Relaxed surfaces of KLi5Nb6O12 (P-3m1)

Miller indices refer to the conventional cell with roughly a = 2.9 Å, c = 32.5 Å. A slab's termination, or an adsorbate's site, needn't be the most stable one. Unless it was free, the lattice is the bulk crystal's, which may come from another functional.

A (10-11) slab (5 K, 25 Li, 30 Nb and 60 O atoms), relaxed in r2SCAN with the first 59 atoms held:
120
Lattice="2.9213 0 0 1.4606 32.6464 0 0 0 30.2228" pbc="T T F"
O 1.461 19.809 12.052
Li 2.921 10.641 12.186
O 1.461 1.487 12.32
Nb 1.461 23.687 12.354
O 1.461 4.102 12.523
Li 2.921 15.833 12.589
O 1.461 27.564 12.655
Nb 1.461 7.98 12.825
O 1.461 30.179 12.858
Li 2.921 21.025 12.993
O 1.461 11.857 13.126
Nb 2.921 2.722 13.262
O 1.461 14.486 13.33
Li 2.921 26.218 13.396
O 2.921 6.6 13.563
Nb 1.461 18.364 13.632
O 2.921 9.229 13.767
O 1.461 22.241 13.933
K 2.921 32.058 13.85
Nb 2.921 13.106 14.069
O 1.461 24.871 14.137
Li 1.461 5.253 14.304
O 2.921 16.984 14.37
Nb 1.461 28.748 14.439
O 2.921 19.613 14.575
Li 1.461 10.445 14.708
O 2.921 1.291 14.842
Nb 2.921 23.491 14.876
O 2.921 3.906 15.045
Li 1.461 15.637 15.111
O 2.921 27.368 15.177
Nb 2.921 7.783 15.347
O 2.921 29.983 15.381
Li 1.461 20.829 15.515
O 2.921 11.661 15.648
Nb 1.461 2.526 15.784
O 2.921 14.29 15.853
Li 1.461 26.022 15.919
O 1.461 6.404 16.085
Nb 2.921 18.168 16.154
O 1.461 9.033 16.29
K 1.461 31.862 16.373
O 2.921 22.045 16.455
Nb 1.461 12.91 16.591
O 2.921 24.674 16.66
Li 2.921 5.056 16.827
O 1.461 16.788 16.893
Nb 2.921 28.552 16.961
O 1.461 19.417 17.097
Li 2.921 10.249 17.23
O 1.461 1.095 17.364
Nb 1.461 23.295 17.398
O 1.461 3.71 17.568
Li 2.921 15.441 17.634
O 1.461 27.172 17.7
Nb 1.461 7.587 17.869
O 1.461 29.787 17.903
Li 2.921 20.633 18.037
O 1.461 11.465 18.17
K 1.461 1.026 7.763
Nb 1.461 8.374 7.915
O 2.921 6.992 8.555
Nb 1.461 18.743 8.716
O 2.921 9.64 8.764
O 2.921 17.363 9.362
Li 1.461 5.611 9.457
Nb 1.461 29.012 9.454
O 2.921 20.009 9.558
O 2.921 1.808 9.725
Li 1.461 10.892 9.835
O 2.921 4.341 10.129
Li 1.461 15.957 10.231
O 2.921 27.676 10.158
O 2.921 30.286 10.24
Nb 2.921 8.184 10.325
Li 1.461 21.286 10.648
Nb 1.461 2.949 10.722
O 2.921 12.055 10.707
O 2.921 14.67 10.912
Li 1.461 26.323 11.045
K 1.461 32.252 10.975
O 1.461 6.818 11.06
Nb 2.921 18.564 11.125
O 1.461 9.42 11.265
Nb 1.461 13.305 11.54
O 2.921 22.434 11.516
O 2.921 25.045 11.723
Li 2.921 5.423 11.811
O 1.461 17.195 11.862
Nb 2.921 28.932 11.917
Nb 2.921 2.346 18.306
O 1.461 14.078 18.36
Li 2.921 25.876 18.409
O 2.921 6.231 18.492
O 2.921 8.837 18.706
Nb 1.461 17.968 18.682
O 1.461 21.846 18.955
Nb 2.921 12.71 19.098
Li 1.461 4.973 19.161
O 1.461 24.435 19.171
O 2.921 16.601 19.31
O 2.921 19.214 19.515
Nb 1.461 28.304 19.532
K 2.921 31.623 19.48
Li 1.461 9.994 19.58
Nb 2.921 23.078 19.897
O 2.921 3.663 20.018
Li 1.461 15.318 19.992
O 2.921 1.065 20.057
O 2.921 26.893 20.084
Li 1.461 20.375 20.385
O 2.921 29.383 20.365
O 2.921 11.261 20.662
Nb 1.461 2.365 20.762
Li 1.461 25.686 20.779
O 2.921 13.91 20.861
Nb 1.461 12.529 21.506
O 2.921 21.613 21.457
O 2.921 24.245 21.679
Nb 1.461 22.872 22.309

A (10-12) slab (5 K, 25 Li, 30 Nb and 60 O atoms), relaxed in r2SCAN with the first 58 atoms held:
120
Lattice="2.9213 0 0 0 32.9392 0 0 0 29.8924" pbc="T T F"
Nb 1.461 1.791 12.113
Nb 0 7.067 12.08
O 0 18.921 12.216
O 1.461 24.196 12.182
Li 1.461 14.915 12.446
K 0 31.385 12.446
O 1.461 5.634 12.71
O 0 10.91 12.677
Nb 0 22.764 12.813
Nb 1.461 28.039 12.78
O 1.461 8.24 13.115
O 0 13.515 13.082
Li 1.461 20.061 13.246
Li 0 4.234 13.346
O 0 26.607 13.41
O 1.461 0.243 13.579
Nb 1.461 12.083 13.713
Nb 0 17.359 13.68
O 0 29.198 13.813
O 1.461 2.835 13.982
Li 1.461 25.207 14.046
Li 0 9.38 14.146
O 1.461 15.926 14.31
O 0 21.202 14.277
Nb 0 1.402 14.613
Nb 1.461 6.678 14.58
O 1.461 18.532 14.715
O 0 23.807 14.682
Li 0 14.527 14.946
K 1.461 30.996 14.946
O 0 5.246 15.21
O 1.461 10.521 15.177
Nb 1.461 22.375 15.313
Nb 0 27.651 15.28
O 0 7.851 15.615
O 1.461 13.127 15.582
Li 0 19.673 15.746
Li 1.461 3.846 15.846
O 1.461 26.218 15.91
O 0 32.794 16.079
Nb 0 11.694 16.213
Nb 1.461 16.97 16.179
O 1.461 28.81 16.313
O 0 2.447 16.482
Li 0 24.819 16.546
Li 1.461 8.992 16.646
O 0 15.538 16.81
O 1.461 20.813 16.777
Nb 1.461 1.014 17.113
Nb 0 6.289 17.079
O 0 18.143 17.215
O 1.461 23.419 17.182
Li 1.461 14.138 17.446
K 0 30.607 17.446
O 1.461 4.857 17.71
O 0 10.132 17.677
Nb 0 21.986 17.813
Nb 1.461 27.262 17.779
Nb 1.461 28.734 7.848
O 0 27.34 8.446
Li 1.461 20.938 8.66
O 0 29.98 8.701
Nb 0 18.055 8.76
Li 1.461 25.934 9.206
O 1.461 16.655 9.337
O 0 21.973 9.381
K 1.461 32.087 9.449
Nb 1.461 7.389 9.68
O 1.461 19.31 9.703
O 0 24.576 9.788
Li 0 15.197 10.094
O 0 5.979 10.232
Nb 1.461 23.181 10.315
Nb 0 28.454 10.277
O 1.461 11.412 10.358
O 0 8.57 10.606
O 1.461 13.921 10.694
Li 0 20.444 10.817
O 1.461 27.025 10.915
Li 1.461 4.522 11.028
O 0 0.653 11.12
Nb 0 12.495 11.178
Nb 1.461 17.736 11.189
O 1.461 29.594 11.283
Li 1.461 9.873 11.471
O 0 3.212 11.599
Li 0 25.595 11.556
O 0 16.329 11.827
O 1.461 21.619 11.771
O 1.461 7.434 18.121
O 0 12.724 18.065
Li 0 3.458 18.336
O 0 25.841 18.293
Li 1.461 19.18 18.422
O 1.461 32.399 18.61
Nb 1.461 11.317 18.703
Nb 0 16.558 18.714
O 0 28.4 18.773
Li 1.461 24.531 18.865
O 1.461 2.028 18.978
Li 0 8.609 19.075
O 1.461 15.132 19.199
O 0 20.483 19.286
O 1.461 17.641 19.534
Nb 0 0.599 19.616
Nb 1.461 5.872 19.578
O 0 23.074 19.66
Li 0 13.856 19.798
O 0 4.477 20.104
O 1.461 9.743 20.189
Nb 1.461 21.664 20.212
K 1.461 29.905 20.443
O 0 7.08 20.511
O 1.461 12.398 20.556
Li 1.461 3.119 20.687
Nb 0 10.998 21.132
Li 1.461 8.115 21.232
O 0 32.013 21.191
O 0 1.713 21.447
Nb 1.461 0.319 22.045
